Relaxed structures from a DFT study of these cases:
- an In vacancy with added H near the interface of amorphous Al2O3 on amorphous In3GaZn2O8
- an In vacancy near the interface of amorphous Al2O3 on amorphous In3GaZn2O8

They can include metastable forms and reference structures, such as a clean host or a free molecule. Learned potentials proposed many of the starting structures, and made any amorphous part.

A periodic cell (Al52Ga10In29O158Zn20, charge +1), relaxed in r2SCAN:
269
Lattice="11 0 0 0 11 0 0 0 26.1985" pbc="T T T"
O 7.536 9.496 0.234
O 0.335 10.08 0.204
In 8.257 3.546 0.372
In 2.545 3.765 0.648
O 5.553 7.163 0.638
Zn 6.966 0.264 0.843
Zn 3.598 0.367 0.779
O 9.203 5.213 1.035
Ga 5.721 5.269 1.069
In 3.474 7.477 1.115
In 9.398 9.146 1.053
O 5.951 3.214 1.167
O 1.322 7.75 1.169
O 3.838 5.239 1.433
In 0.072 6.056 1.4
Zn 0.038 2.443 1.628
O 9.168 2.275 1.711
O 3.256 9.704 1.745
O 3.264 2.064 1.929
Zn 1.32 9.739 1.965
O 1.015 4.003 2.285
O 5.834 0.166 2.433
O 9.406 7.536 2.384
O 8.81 10.582 2.519
O 0.838 0.806 2.574
Zn 8.425 5.779 2.725
In 5.293 2.167 2.817
O 6.493 5.641 2.796
O 3.909 7.297 3.19
Zn 4.056 5.221 3.433
Ga 10.268 0.124 3.497
Ga 2.298 1.571 3.485
Zn 8.824 2.784 3.513
O 0.525 6.539 3.608
O 0.188 9.467 3.62
In 4.231 9.496 3.586
O 7.12 2.04 3.968
O 9.389 4.545 4.047
Ga 10.158 7.765 4.081
In 7.217 10.751 4.119
O 4.664 3.574 4.248
O 6.104 8.98 4.227
O 3.552 0.434 4.279
In 0.591 4.474 4.33
Zn 2.265 7.154 4.294
O 10.036 1.57 4.579
In 6.333 6.931 4.56
O 2.582 5.312 4.828
O 1.721 2.603 4.909
O 8.484 7.143 4.964
O 2.822 8.797 5.202
Zn 1.063 9.556 5.396
O 8.863 10.217 5.449
In 6.274 2.956 5.66
O 6.783 5.085 5.829
O 10.773 8.115 5.892
Zn 4.314 0.524 6.048
O 6.362 0.544 6.005
In 8.908 5.053 6.08
O 4.945 6.967 6.148
In 3.12 3.887 6.163
O 0.05 4.907 6.345
In 9.138 1.07 6.401
Zn 1.071 1.667 6.554
O 4.498 2.381 6.639
In 8.815 8.448 6.726
O 8.084 3 6.761
O 0.965 10.732 6.883
Zn 0.309 6.625 7.11
In 3.761 8.319 7.085
Zn 5.727 5.689 7.35
O 10.477 2.139 7.545
O 4.263 10.323 7.612
O 9.231 6.485 7.702
O 7.065 8.777 7.713
O 2.096 2.846 7.753
O 1.671 7.853 7.901
O 4.128 4.727 8.006
In 6.408 10.794 7.998
O 8.408 0.473 8.338
Ga 0.847 9.556 8.265
In 4.032 2.602 8.702
In 8.046 2.554 8.821
O 6.056 1.838 8.95
O 10.1 9.227 8.879
In 0.386 3.15 9.082
O 6.383 5.896 9.245
O 4.309 7.949 9.159
Zn 8.493 5.679 9.31
In 6.474 8.026 9.556
O 9.323 3.964 9.708
Zn 2.063 7.653 9.891
O 1.805 9.738 9.858
In 3.996 10.058 9.905
O 3.412 1.086 9.97
In 4.346 5.499 9.977
O 6.129 10.043 10.086
In 9.372 0.059 10.158
O 10.907 1.421 10.313
O 1.833 3.89 10.364
Ga 10.005 8.1 10.403
O 8.323 7.288 10.512
Zn 1.613 0.605 10.604
O 0.318 6.903 10.611
O 4.604 3.479 10.672
O 8.034 1.639 10.872
Zn 5.972 1.843 10.916
O 2.973 6.503 11.07
Ga 3.014 2.959 11.581
O 9.908 9.584 11.57
In 9.255 2.922 11.914
In 1.343 5.419 11.859
O 3.841 9.802 12.017
O 2.155 1.476 12.263
Zn 7.948 6.448 12.268
O 10.872 3.978 12.448
O 7.999 4.597 12.587
O 5.447 1.374 12.674
O 2.896 4.247 12.873
O 6.058 7.464 12.886
Zn 5.316 10.479 12.935
O 4.766 6.821 13.21
O 10.096 1.364 13.281
Ga 10.01 9.11 13.35
O 8.717 7.77 13.458
In 2.538 9.388 13.5
Ga 0.925 1.46 13.587
O 0.697 8.371 13.715
O 0.855 5.715 13.999
O 3.945 7.696 13.971
Zn 4.119 4.846 14.091
Ga 5.976 2.189 14.193
Al 0.014 4.214 14.179
O 5.818 4.009 14.284
Al 7.657 4.286 14.298
O 7.809 2.463 14.406
O 1.44 10.924 14.46
In 7.087 8.297 14.629
O 6.304 10.247 14.564
O 0.96 2.866 14.768
O 9.522 9.995 14.887
O 9.479 4.518 15.033
Al 0.747 7.112 14.972
In 9.23 1.116 15.214
O 7.372 5.789 15.376
O 3.075 9.28 15.597
O 5.299 1.542 15.831
O 4.12 5.751 15.881
O 10.229 7.276 15.888
Al 3.741 7.616 15.945
Al 9.046 5.959 16.036
O 2.015 6.856 16.123
O 5.66 7.643 16.051
Al 1.875 10.481 16.173
Al 6.159 10.998 16.182
O 3.026 3.487 16.357
Al 5.832 5.811 16.427
Al 9.79 8.99 16.35
Al 1.302 2.632 16.542
O 8.104 8.49 16.633
O 7.813 0.401 16.705
O 10.435 2.038 16.721
Al 2.444 5.158 16.657
O 2.1 1.085 16.822
Al 4.574 2.831 16.914
O 0.362 9.695 16.901
O 0.655 4.325 17.018
O 5.793 4.138 17.212
Al 9.828 3.556 17.422
O 5.527 9.84 17.362
Al 6.592 8.27 17.534
O 8.928 5.13 17.577
O 8.082 2.854 17.833
O 3.875 7.756 17.874
O 6.666 6.376 18.001
Al 7.298 4.413 18.157
O 2.651 10.227 18.173
Al 7.93 1.183 18.303
O 4.269 1.966 18.4
O 2.571 5.318 18.418
Al 4.147 9.407 18.375
Al 0.886 9.617 18.639
Al 2.586 1.098 18.666
O 1.468 2.562 18.724
Al 2.732 6.959 18.963
Al 1.139 4.374 19.064
O 6.51 0.578 19.174
O 10.246 3.482 19.2
O 1.352 8 19.151
O 10.173 9.094 19.223
O 9.361 0.846 19.31
O 6.844 8.547 19.272
O 0.065 5.756 19.443
O 0.844 0.202 19.519
Al 10.922 1.827 19.493
Al 7.234 6.803 19.722
Al 5.104 1.544 19.947
O 7.525 4.735 19.901
Al 10.687 7.446 19.899
Al 9.463 5.041 19.963
O 8.948 6.816 20.035
O 4.556 9.372 20.154
Al 9.487 10.335 20.245
Al 6.401 10.006 20.321
O 3.379 0.888 20.37
O 3.449 6.788 20.556
O 1.861 4.305 20.875
O 5.943 6.406 20.89
O 5.907 2.853 20.953
O 7.994 10.222 21.089
O 0.467 1.9 21.233
Al 6.129 4.649 21.337
Al 4.836 7.778 21.326
Al 0.974 0.191 21.436
O 5.58 0.386 21.393
O 2.101 9.835 21.541
Al 3.809 10.51 21.484
O 9.842 4.646 21.645
Al 2.943 5.5 21.642
O 0.161 7.448 21.615
O 10.438 10.393 21.707
O 6.176 8.809 21.986
Al 1.371 3.099 22.072
O 4.361 4.585 22.214
Al 6.488 1.712 22.302
Al 1.705 8.165 22.394
Al 0.108 5.774 22.534
O 3.621 8.274 22.595
O 8.155 2.288 22.69
Al 7.563 9.59 22.681
O 7.177 4.857 22.84
O 1.885 6.305 22.799
O 2.758 2.409 22.992
Al 8.805 4.076 22.968
O 0.646 4.046 23.325
O 3.981 10.923 23.299
O 1.002 0.42 23.421
Al 10.464 10.018 23.419
Al 4.122 3.409 23.521
O 8.988 8.914 23.482
O 7.03 0.093 23.596
O 5.572 2.403 23.692
O 9.831 5.906 23.784
Al 2.637 0.858 23.876
O 0.745 8.813 23.862
O 4.989 6.436 24.088
Al 6.537 5.764 24.245
Al 4.12 7.9 24.227
Al 8.49 1.467 24.26
Al 9.234 7.39 24.429
Al 5.4 10.802 24.373
O 9.819 0.33 24.561
O 9.328 3.373 24.598
O 5.354 9.096 24.832
O 7.535 7.123 24.851
Al 0.057 3.858 24.953
O 3.979 3.399 25.304
Al 0.512 0.621 25.364
O 2.792 8.04 25.359
O 2.33 0.623 25.554
Al 5.659 2.595 25.607
O 6.567 4.609 25.588
Al 1.001 8.416 25.629
O 7.438 1.799 25.667
O 5.165 0.776 25.841
O 10.249 7.773 25.813
Al 6.521 8.213 25.84
O 0.442 2.344 25.867
O 0.988 4.967 25.967

A periodic cell (Al52Ga10In29O158Zn20, charge +1), relaxed in r2SCAN:
269
Lattice="11 0 0 0 11 0 0 0 26.1985" pbc="T T T"
O 7.535 9.494 0.24
O 0.326 10.075 0.212
In 8.243 3.544 0.394
O 5.544 7.162 0.626
In 2.546 3.775 0.656
Zn 3.587 0.377 0.786
Zn 6.967 0.262 0.855
O 9.201 5.214 1.032
Ga 5.72 5.274 1.075
In 3.47 7.484 1.126
In 9.394 9.138 1.068
O 5.955 3.216 1.174
O 1.318 7.747 1.172
O 3.839 5.244 1.44
In 0.075 6.049 1.417
Zn 0.042 2.454 1.637
O 9.172 2.278 1.723
O 3.257 9.712 1.752
O 3.268 2.075 1.93
Zn 1.322 9.736 1.971
O 1.015 4.021 2.286
O 5.842 0.168 2.445
O 9.418 7.53 2.397
O 8.813 10.581 2.528
O 0.85 0.818 2.575
Zn 8.431 5.779 2.729
In 5.299 2.169 2.833
O 6.5 5.654 2.795
O 3.917 7.306 3.192
Zn 4.073 5.232 3.443
Ga 10.279 0.133 3.49
Ga 2.311 1.583 3.494
Zn 8.834 2.788 3.53
O 0.539 6.55 3.625
O 0.194 9.475 3.622
In 4.243 9.512 3.594
O 7.13 2.042 3.981
O 9.404 4.553 4.048
Ga 10.163 7.772 4.101
In 7.224 10.758 4.144
O 6.113 8.985 4.237
O 3.58 0.461 4.285
O 4.687 3.588 4.25
In 0.614 4.482 4.343
Zn 2.282 7.168 4.311
O 10.045 1.567 4.583
In 6.346 6.936 4.574
O 2.604 5.328 4.841
O 1.743 2.624 4.91
O 8.49 7.157 4.981
O 2.848 8.814 5.205
Zn 1.078 9.558 5.394
O 8.859 10.213 5.479
In 6.293 2.973 5.672
O 6.798 5.097 5.846
O 10.78 8.135 5.899
O 6.37 0.551 6.028
Zn 4.327 0.566 6.067
In 8.927 5.065 6.08
In 3.144 3.935 6.205
O 4.958 6.979 6.157
In 9.155 1.07 6.412
O 0.074 4.908 6.352
Zn 1.11 1.673 6.547
O 4.52 2.424 6.662
O 8.117 3.007 6.761
In 8.812 8.457 6.768
O 1.032 10.743 6.874
Zn 0.334 6.641 7.101
In 3.799 8.35 7.097
Zn 5.737 5.713 7.377
O 10.518 2.096 7.559
O 4.271 10.363 7.629
O 9.282 6.497 7.681
O 2.118 2.866 7.75
O 7.089 8.775 7.831
O 1.704 7.869 7.889
In 6.414 10.789 8.029
O 4.153 4.766 8.084
O 8.412 0.482 8.345
Ga 0.897 9.574 8.26
In 4.047 2.657 8.738
In 8.044 2.562 8.822
O 10.148 9.255 8.867
O 6.062 1.845 8.954
In 0.412 3.154 9.071
O 6.461 5.907 9.227
O 4.303 8.011 9.179
Zn 8.53 5.694 9.272
O 9.355 3.965 9.682
In 6.466 8.043 9.715
Zn 2.174 7.615 9.847
O 1.819 9.774 9.867
In 3.988 10.107 9.916
O 3.407 1.143 10.018
In 9.383 0.051 10.147
In 4.523 5.513 10.115
O 6.108 10.099 10.16
O 10.878 1.46 10.363
O 1.865 3.823 10.379
Ga 10.101 8.104 10.373
O 8.438 7.3 10.454
Zn 1.593 0.629 10.626
O 0.414 6.913 10.601
O 4.67 3.474 10.719
O 8.047 1.637 10.876
Zn 6.014 1.851 10.932
O 3.027 6.471 11.077
Ga 3.064 2.914 11.607
O 9.958 9.582 11.561
In 9.338 2.914 11.845
In 1.407 5.383 11.839
O 5.955 6.935 11.842
Zn 7.965 6.395 12.135
O 3.8 9.81 12.052
O 2.148 1.457 12.298
O 10.906 4.007 12.448
O 8.057 4.56 12.543
O 5.399 1.443 12.693
O 2.947 4.225 12.885
O 5.483 7.723 12.998
Zn 5.255 10.564 12.951
O 10.083 1.381 13.305
Ga 9.956 9.085 13.328
O 8.586 7.793 13.375
O 4.253 7.219 13.543
In 2.483 9.314 13.46
Ga 0.921 1.427 13.619
O 0.647 8.326 13.716
Zn 4.218 5.189 13.835
O 0.933 5.683 14.054
Ga 5.897 2.308 14.196
O 5.804 4.143 14.229
Al 0.038 4.207 14.178
Al 7.673 4.309 14.245
O 7.736 2.502 14.462
O 1.438 10.868 14.459
O 6.252 10.231 14.561
In 7.09 8.316 14.656
O 0.946 2.841 14.785
O 9.477 9.977 14.867
O 9.481 4.531 14.994
Al 0.724 7.089 14.994
In 9.176 1.135 15.202
O 7.372 5.833 15.334
O 3.094 9.19 15.504
O 5.252 1.563 15.81
O 4.073 5.776 15.888
O 10.184 7.272 15.862
Al 9.035 5.934 16.019
O 5.619 7.648 16.023
Al 3.708 7.594 16.084
Al 6.116 0.015 16.166
O 1.977 6.879 16.177
Al 1.892 10.437 16.16
Al 9.768 8.99 16.338
O 2.985 3.473 16.401
Al 5.81 5.788 16.372
Al 1.283 2.614 16.557
Al 2.421 5.143 16.642
O 8.076 8.51 16.64
O 7.772 0.403 16.694
O 10.4 2.02 16.726
O 2.079 1.054 16.81
Al 4.537 2.83 16.917
O 0.36 9.657 16.878
O 0.618 4.314 17.026
O 5.777 4.129 17.173
O 5.49 9.84 17.348
Al 9.803 3.536 17.433
Al 6.56 8.263 17.528
O 8.894 5.106 17.553
O 8.054 2.837 17.855
O 3.871 7.756 17.926
O 6.635 6.373 17.968
Al 7.268 4.401 18.141
O 2.641 10.19 18.123
Al 7.907 1.163 18.304
O 4.258 1.948 18.4
O 2.545 5.315 18.413
Al 4.148 9.415 18.414
Al 0.865 9.598 18.623
Al 2.565 1.079 18.654
O 1.446 2.546 18.709
Al 2.705 6.942 18.99
Al 1.113 4.365 19.052
O 6.492 0.551 19.179
O 10.226 3.469 19.206
O 1.334 7.992 19.159
O 10.154 9.084 19.21
O 9.347 0.825 19.303
O 6.809 8.534 19.266
O 0.038 5.748 19.435
O 0.846 0.186 19.498
Al 10.906 1.81 19.484
Al 7.205 6.785 19.705
O 7.498 4.736 19.883
Al 10.663 7.436 19.899
Al 5.092 1.527 19.951
Al 9.439 5.033 19.965
O 8.921 6.809 20.023
O 4.54 9.361 20.175
Al 9.469 10.318 20.244
Al 6.387 9.988 20.337
O 3.365 0.858 20.357
O 3.426 6.777 20.576
O 1.837 4.295 20.872
O 5.92 6.392 20.882
O 5.896 2.838 20.954
O 7.982 10.206 21.095
O 0.46 1.883 21.22
Al 6.109 4.637 21.34
Al 4.823 7.759 21.349
Al 0.965 0.176 21.428
O 5.564 0.375 21.399
O 2.087 9.821 21.538
Al 3.795 10.496 21.5
O 9.822 4.643 21.643
O 0.143 7.436 21.614
Al 2.921 5.482 21.653
O 10.43 10.38 21.699
O 6.169 8.795 21.989
Al 1.35 3.087 22.071
O 4.343 4.57 22.215
Al 6.481 1.697 22.312
Al 1.689 8.155 22.399
Al 0.088 5.765 22.536
O 3.606 8.276 22.604
O 8.146 2.289 22.695
Al 7.551 9.584 22.693
O 7.161 4.854 22.839
O 1.865 6.295 22.807
O 2.741 2.401 22.992
Al 8.791 4.082 22.977
O 0.621 4.034 23.323
O 3.966 10.92 23.307
O 0.988 0.41 23.413
Al 10.457 10.019 23.419
Al 4.109 3.395 23.526
O 8.981 8.913 23.486
O 7.013 0.092 23.592
O 5.561 2.393 23.696
O 9.807 5.898 23.783
Al 2.618 0.851 23.879
O 0.733 8.806 23.863
O 4.982 6.443 24.061
Al 6.525 5.765 24.245
Al 4.113 7.904 24.235
Al 8.498 1.489 24.272
Al 9.225 7.388 24.434
Al 5.388 10.807 24.381
O 9.813 0.331 24.562
O 9.315 3.367 24.604
O 7.524 7.124 24.849
O 5.349 9.099 24.834
Al 0.047 3.851 24.961
O 3.971 3.397 25.306
Al 0.498 0.616 25.379
O 2.786 8.04 25.365
O 2.315 0.619 25.556
Al 5.653 2.596 25.614
O 6.556 4.609 25.587
Al 0.992 8.411 25.634
O 7.433 1.797 25.674
O 5.156 0.779 25.849
O 10.241 7.769 25.816
Al 6.518 8.217 25.842
O 0.427 2.339 25.872
O 0.983 4.963 25.966

A periodic cell (Al52Ga10In29O158Zn20, charge +1), relaxed in r2SCAN:
269
Lattice="11 0 0 0 11 0 0 0 26.1985" pbc="T T T"
O 7.529 9.458 0.244
O 0.361 10.134 0.2
In 8.307 3.506 0.31
In 2.537 3.772 0.602
O 5.585 7.11 0.623
Zn 3.563 0.408 0.782
Zn 6.923 0.207 0.882
O 9.259 5.189 0.988
Ga 5.727 5.218 1.063
In 3.509 7.472 1.105
In 9.396 9.174 1.091
O 5.949 3.177 1.173
O 1.359 7.786 1.191
O 3.846 5.226 1.427
In 0.101 6.092 1.413
Zn 0.038 2.53 1.573
O 9.176 2.284 1.729
O 3.267 9.733 1.728
O 3.272 2.1 1.928
Zn 1.333 9.766 1.95
O 1.032 4.045 2.285
O 9.368 7.54 2.406
O 5.815 0.144 2.485
O 0.846 0.876 2.54
O 8.774 10.61 2.528
Zn 8.44 5.755 2.656
In 5.287 2.167 2.842
O 6.517 5.615 2.78
O 3.949 7.316 3.172
Ga 10.278 0.206 3.406
Zn 4.05 5.219 3.415
Ga 2.3 1.622 3.478
Zn 8.809 2.804 3.523
O 0.515 6.584 3.61
O 0.149 9.52 3.569
In 4.262 9.551 3.555
O 7.117 2.036 3.982
O 9.39 4.568 4.02
Ga 10.118 7.793 4.099
Zn 2.275 7.193 4.236
In 7.218 10.761 4.178
O 3.559 0.487 4.276
O 4.676 3.594 4.265
In 0.603 4.503 4.315
O 6.093 8.992 4.291
In 6.344 6.925 4.514
O 10.016 1.565 4.582
O 2.591 5.358 4.811
O 1.742 2.649 4.909
O 8.459 7.178 5.007
O 2.829 8.838 5.147
Zn 1.058 9.592 5.316
O 8.795 10.2 5.548
In 6.294 2.955 5.686
O 6.786 5.082 5.82
O 10.764 8.177 5.871
O 6.343 0.582 6.046
In 8.912 5.085 6.047
Zn 4.307 0.598 6.051
O 4.936 6.941 6.101
In 3.16 3.977 6.176
O 0.058 4.918 6.308
In 9.186 1.05 6.426
Zn 1.124 1.721 6.542
O 4.5 2.445 6.678
O 8.146 3.002 6.748
In 8.783 8.46 6.817
O 0.974 10.782 6.792
Zn 0.332 6.654 7.034
In 3.773 8.334 7.01
Zn 5.7 5.701 7.334
O 10.541 2.12 7.555
O 9.316 6.511 7.639
O 4.272 10.343 7.577
O 2.095 2.943 7.737
O 1.692 7.878 7.823
O 7.054 8.813 7.931
O 4.137 4.819 8.092
In 6.397 10.832 8.051
Ga 0.843 9.58 8.162
O 8.407 0.501 8.36
In 4.029 2.742 8.748
In 8.039 2.589 8.815
O 10.109 9.248 8.795
O 6.052 1.876 8.951
O 6.563 5.807 9.038
In 0.416 3.148 9.127
O 4.197 8.005 9.111
Zn 8.575 5.684 9.22
O 9.387 3.955 9.663
Zn 2.287 7.543 9.746
In 6.487 8.02 9.785
O 1.727 9.819 9.752
In 3.861 10.113 9.758
O 3.365 1.177 9.948
In 9.406 0.056 10.152
In 4.788 5.559 10.329
Ga 10.162 8.117 10.328
O 5.982 10.107 10.258
O 10.918 1.428 10.357
O 1.875 3.873 10.379
O 8.543 7.262 10.397
O 0.538 6.963 10.501
Zn 1.626 0.572 10.705
O 4.684 3.491 10.732
O 8.053 1.648 10.858
Zn 6.048 1.978 10.944
O 3.072 6.437 11.057
O 6.011 6.878 11.493
O 9.971 9.566 11.535
Ga 3.05 2.978 11.592
In 1.391 5.447 11.848
In 9.301 2.93 11.873
O 3.545 9.839 11.859
Zn 7.832 6.389 12.05
Zn 5.323 10.519 12.197
O 2.133 1.555 12.289
O 10.903 4.021 12.387
O 7.991 4.538 12.508
O 5.396 1.395 12.633
O 3 4.331 12.851
O 10.069 1.418 13.31
O 8.569 7.767 13.315
Ga 9.983 9.039 13.318
In 2.677 9.15 13.548
Ga 0.915 1.387 13.626
O 0.659 8.309 13.707
O 5.688 9.588 13.85
Zn 4.114 5.376 13.953
O 0.904 5.651 14.019
Al 0.003 4.18 14.132
O 3.593 7.282 14.075
Ga 5.82 2.262 14.165
O 5.703 4.126 14.172
Al 7.584 4.288 14.212
O 7.662 2.486 14.445
O 1.461 10.831 14.399
In 7.105 8.192 14.647
O 6.617 10.412 14.698
O 0.95 2.842 14.759
O 9.511 9.968 14.846
O 9.444 4.503 14.917
Al 0.752 7.063 14.968
In 9.115 1.114 15.187
O 7.34 5.797 15.326
O 3.057 9.263 15.675
O 5.21 1.572 15.826
O 10.171 7.239 15.809
Al 3.646 7.556 15.922
O 4.074 5.7 16.005
Al 9.039 5.884 15.972
O 5.629 7.62 16.018
Al 1.81 10.447 16.12
O 1.911 6.809 16.241
Al 6.096 0.083 16.296
Al 9.769 8.956 16.302
O 2.941 3.44 16.423
Al 5.798 5.782 16.435
Al 1.241 2.593 16.543
O 8.078 8.492 16.628
O 10.365 2.019 16.695
Al 2.398 5.115 16.695
O 7.773 0.425 16.75
O 2.008 1.028 16.836
Al 4.511 2.839 16.932
O 0.323 9.651 16.904
O 0.587 4.269 17.079
O 5.787 4.101 17.206
O 5.481 9.829 17.366
Al 9.801 3.51 17.48
O 8.891 5.077 17.516
Al 6.556 8.262 17.514
O 8.06 2.826 17.911
O 3.863 7.722 17.884
O 6.652 6.354 17.989
Al 7.284 4.391 18.155
O 2.614 10.203 18.239
Al 7.917 1.162 18.359
O 4.232 1.918 18.398
Al 4.105 9.372 18.377
O 2.532 5.27 18.457
Al 0.858 9.581 18.646
Al 2.539 1.052 18.675
O 1.422 2.511 18.769
Al 2.706 6.925 18.952
Al 1.104 4.332 19.087
O 6.48 0.538 19.195
O 1.324 7.96 19.165
O 10.204 3.45 19.268
O 6.826 8.526 19.257
O 10.156 9.058 19.26
O 9.336 0.82 19.365
Al 10.897 1.795 19.549
O 0.029 5.71 19.503
O 0.796 0.159 19.562
Al 7.218 6.789 19.706
Al 5.06 1.496 19.941
O 7.512 4.711 19.905
Al 10.672 7.414 19.926
Al 9.434 5.016 20.045
O 8.923 6.791 20.066
O 4.545 9.342 20.163
Al 6.387 9.961 20.334
Al 9.484 10.3 20.279
O 3.357 0.85 20.393
O 3.44 6.763 20.543
O 5.882 2.819 20.928
O 1.854 4.266 20.88
O 5.928 6.376 20.872
O 7.982 10.174 21.11
O 0.445 1.87 21.282
Al 6.101 4.627 21.314
Al 4.821 7.747 21.306
O 5.559 0.343 21.42
Al 0.954 0.158 21.462
Al 3.787 10.461 21.507
Al 2.945 5.466 21.618
O 0.155 7.41 21.644
O 2.08 9.804 21.57
O 9.77 4.657 21.752
O 10.421 10.364 21.751
O 6.178 8.748 21.978
Al 1.389 3.065 22.087
O 4.36 4.549 22.197
Al 6.422 1.693 22.265
Al 1.709 8.135 22.409
Al 0.157 5.748 22.571
O 3.636 8.263 22.593
O 8.116 2.134 22.697
Al 7.575 9.486 22.685
O 7.151 4.766 22.822
O 1.933 6.296 22.79
Al 8.707 3.86 22.916
O 2.781 2.369 22.98
O 0.703 4.049 23.315
O 3.959 10.879 23.337
O 0.991 0.397 23.459
Al 4.126 3.384 23.518
O 9.011 8.85 23.502
Al 10.48 9.981 23.458
O 5.57 2.355 23.689
O 7.029 10.963 23.654
Al 2.629 0.848 23.896
O 0.76 8.782 23.886
O 10.152 5.944 24.01
O 5.02 6.391 24.075
Al 8.337 1.205 24.246
Al 6.562 5.702 24.239
Al 4.131 7.844 24.217
Al 5.376 10.73 24.402
Al 9.31 7.361 24.495
O 9.793 0.283 24.578
O 9.281 3.5 24.561
O 7.589 7.049 24.841
O 5.37 9.026 24.833
Al 10.973 4.103 24.903
O 3.999 3.389 25.295
Al 0.475 0.714 25.362
O 2.815 8.027 25.36
O 2.301 0.758 25.581
Al 5.664 2.568 25.617
O 6.573 4.548 25.582
O 7.433 1.744 25.673
Al 1.025 8.441 25.654
O 0.354 2.462 25.816
Al 6.557 8.15 25.824
O 5.16 0.736 25.853
O 10.26 7.831 25.895
O 1.044 5.042 25.98
